Relaxed structures: P6/mmm Li3N(11-20) on Cmc21 K2S3(110)

2 cells of Li3N(11-20) on 1 of K2S3(110), with [1-100] along [1-10]; the film is strained by −2.0% and −4.7% in the plane and +0.9% along its normal. The learned potential PET-MAD placed the film on the substrate, for up to three pairs of terminations. DFT then relaxed up to 6 Å on each side of the interface, with the rest of the substrate held and the rest of the film rigid, and the same atoms of each slab alone.

The interface (16 K, 78 Li, 26 N and 24 S atoms), relaxed in r2SCAN+rVV10:
144
Lattice="6.1305 0 0 0 7.3464 0 0 0 60.48" pbc="T T F"
S 2.32 0.836 7.06
K 5.366 0.17 7.159
S 1.277 2.196 8.227
K 1.996 5.571 8.909
S 5.08 4.868 9.039
S 0.63 1.19 9.943
K 3.714 2.012 10.063
S 4.521 6.028 10.687
S 3.162 4.857 11.77
K 0.095 3.683 11.998
K 1.27 0.01 12.856
S 4.366 1.186 13.071
S 3.016 2.363 14.143
K 3.821 5.715 14.736
S 0.783 4.859 14.948
S 2.392 1.186 15.75
K 5.485 2.042 15.962
S 0.159 6.037 16.554
S 4.94 4.859 17.626
K 1.905 3.683 17.841
K 3.087 0.01 18.711
S 0.052 1.186 18.926
S 4.833 2.363 19.998
K 5.638 5.715 20.591
S 2.6 4.859 20.803
S 4.21 1.186 21.605
K 1.171 2.042 21.817
S 1.976 6.037 22.409
S 0.626 4.859 23.481
K 3.723 3.683 23.696
K 4.979 0.052 24.574
S 1.961 1.204 24.811
S 0.593 2.365 25.902
K 1.352 5.776 26.433
S 4.348 4.825 26.585
S 0.008 1.155 27.509
K 3.105 1.933 27.775
S 3.91 5.94 28.284
K 0.021 4.028 29.131
S 3.023 4.66 29.804
Li 6.108 0.945 31.185
Li 1.898 6.339 31.325
Li 4.32 3.118 31.443
Li 4.309 6.22 31.407
Li 1.946 2.77 31.502
N 0.065 2.798 31.629
N 0.042 6.47 31.665
Li 0.17 4.644 31.904
Li 3.168 0.96 33.097
N 3.118 2.804 33.186
N 3.115 6.485 33.233
Li 1.072 2.648 33.349
Li 5.146 2.598 33.296
Li 3.061 4.651 33.251
Li 5.144 6.607 33.314
Li 1.104 6.706 33.288
Li 0.072 4.658 35.02
N 0.059 2.802 35.123
Li 2.099 2.789 35.111
Li 4.166 2.88 35.089
N 0.051 6.505 35.14
Li 2.081 6.481 35.09
Li 4.144 6.479 35.1
Li 0.032 0.977 35.218
Li 3.118 0.981 36.917
Li 1.085 2.821 36.916
N 3.121 2.818 36.916
Li 5.152 2.819 36.916
Li 3.118 4.655 36.917
Li 1.085 6.494 36.916
N 3.121 6.492 36.916
Li 5.152 6.492 36.916
Li 0.053 0.981 38.738
N 0.056 2.818 38.737
Li 2.086 2.819 38.737
Li 4.151 2.821 38.737
Li 0.053 4.655 38.738
N 0.056 6.492 38.737
Li 2.086 6.492 38.737
Li 4.151 6.494 38.737
Li 3.118 0.981 40.559
Li 1.085 2.821 40.559
N 3.121 2.818 40.559
Li 5.152 2.819 40.559
Li 3.118 4.655 40.559
Li 1.085 6.494 40.559
N 3.121 6.492 40.559
Li 5.152 6.492 40.559
Li 0.053 0.981 42.381
N 0.056 2.818 42.38
Li 2.086 2.819 42.38
Li 4.151 2.821 42.38
Li 0.053 4.655 42.381
N 0.056 6.492 42.38
Li 2.086 6.492 42.38
Li 4.151 6.494 42.38
Li 3.118 0.981 44.203
Li 1.085 2.821 44.202
N 3.121 2.818 44.202
Li 5.152 2.819 44.202
Li 3.118 4.655 44.203
Li 1.085 6.494 44.202
N 3.121 6.492 44.202
Li 5.152 6.492 44.202
Li 0.053 0.981 46.024
N 0.056 2.818 46.023
Li 2.086 2.819 46.023
Li 4.151 2.821 46.023
Li 0.053 4.655 46.024
N 0.056 6.492 46.023
Li 2.086 6.492 46.023
Li 4.151 6.494 46.023
Li 3.118 0.981 47.845
Li 1.085 2.821 47.845
N 3.121 2.818 47.845
Li 5.152 2.819 47.845
Li 3.118 4.655 47.845
Li 1.085 6.494 47.845
N 3.121 6.492 47.845
Li 5.152 6.492 47.845
Li 0.057 0.981 49.636
N 0.056 2.818 49.601
Li 2.09 2.825 49.64
Li 4.151 2.815 49.641
Li 0.057 4.654 49.636
N 0.056 6.492 49.601
Li 2.09 6.498 49.64
Li 4.151 6.488 49.641
Li 1.076 2.807 51.411
Li 5.17 2.826 51.408
Li 1.076 6.48 51.411
Li 5.17 6.499 51.408
Li 3.123 0.981 51.524
Li 3.123 4.655 51.524
N 3.122 2.818 51.561
N 3.122 6.492 51.561
N 0.056 2.82 53.064
N 0.056 6.493 53.064
Li 1.896 2.826 53.279
Li 4.348 2.813 53.275
Li 1.896 6.499 53.279
Li 4.348 6.486 53.275
Li 0.057 0.982 53.444
Li 0.057 4.656 53.444

The strained slab of P6/mmm Li3N(11-20) alone (78 Li and 26 N atoms), relaxed in r2SCAN+rVV10:
104
Lattice="6.1305 0 0 0 7.3464 0 0 0 35.84" pbc="T T F"
Li 0.053 0.991 6.8
Li 0.074 4.665 6.799
Li 1.913 2.844 7.012
Li 4.346 2.813 7.011
Li 1.912 6.546 7.017
Li 4.345 6.459 7.013
N 0.064 2.828 7.204
N 0.063 6.501 7.206
Li 3.143 0.993 8.724
N 3.129 2.829 8.717
Li 3.115 4.665 8.724
N 3.128 6.502 8.719
Li 1.079 2.778 8.87
Li 5.179 2.88 8.87
Li 1.078 6.443 8.872
Li 5.178 6.556 8.871
Li 0.039 0.994 10.639
Li 2.096 2.834 10.645
Li 4.162 2.825 10.645
Li 0.087 4.667 10.642
Li 4.161 6.445 10.645
Li 2.096 6.563 10.644
N 0.064 2.83 10.684
N 0.063 6.503 10.684
Li 3.126 0.994 12.454
Li 1.094 2.834 12.453
N 3.13 2.831 12.453
Li 5.16 2.832 12.453
Li 3.126 4.668 12.454
Li 1.094 6.507 12.453
N 3.13 6.505 12.453
Li 5.16 6.505 12.453
Li 0.061 0.994 14.275
N 0.064 2.831 14.275
Li 2.095 2.832 14.275
Li 4.159 2.834 14.275
Li 0.061 4.668 14.275
N 0.064 6.505 14.275
Li 2.095 6.505 14.275
Li 4.159 6.507 14.275
Li 3.126 0.994 16.097
Li 1.094 2.834 16.096
N 3.13 2.831 16.096
Li 5.16 2.832 16.096
Li 3.126 4.668 16.097
Li 1.094 6.507 16.096
N 3.13 6.505 16.096
Li 5.16 6.505 16.096
Li 0.061 0.994 17.918
N 0.064 2.831 17.918
Li 2.095 2.832 17.918
Li 4.159 2.834 17.918
Li 0.061 4.668 17.918
N 0.064 6.505 17.918
Li 2.095 6.505 17.918
Li 4.159 6.507 17.918
Li 3.126 0.994 19.74
Li 1.094 2.834 19.739
N 3.13 2.831 19.739
Li 5.16 2.832 19.739
Li 3.126 4.668 19.74
Li 1.094 6.507 19.739
N 3.13 6.505 19.739
Li 5.16 6.505 19.739
Li 0.061 0.994 21.561
N 0.064 2.831 21.561
Li 2.095 2.832 21.561
Li 4.159 2.834 21.56
Li 0.061 4.668 21.561
N 0.064 6.505 21.561
Li 2.095 6.505 21.561
Li 4.159 6.507 21.56
Li 3.126 0.994 23.383
Li 1.094 2.834 23.382
N 3.13 2.831 23.382
Li 5.16 2.832 23.382
Li 3.126 4.668 23.383
Li 1.094 6.507 23.382
N 3.13 6.505 23.382
Li 5.16 6.505 23.382
N 0.064 2.831 25.138
N 0.064 6.505 25.138
Li 0.065 0.994 25.173
Li 2.099 2.838 25.177
Li 4.159 2.828 25.178
Li 0.065 4.667 25.173
Li 2.099 6.511 25.177
Li 4.159 6.501 25.178
Li 1.084 2.82 26.948
Li 5.179 2.839 26.945
Li 1.084 6.493 26.948
Li 5.179 6.512 26.945
Li 3.132 0.994 27.062
N 3.131 2.832 27.099
Li 3.132 4.668 27.062
N 3.131 6.505 27.099
N 0.065 2.833 28.602
N 0.065 6.506 28.602
Li 1.905 2.839 28.816
Li 4.357 2.826 28.812
Li 1.905 6.512 28.816
Li 4.357 6.499 28.812
Li 0.066 0.995 28.981
Li 0.066 4.669 28.981
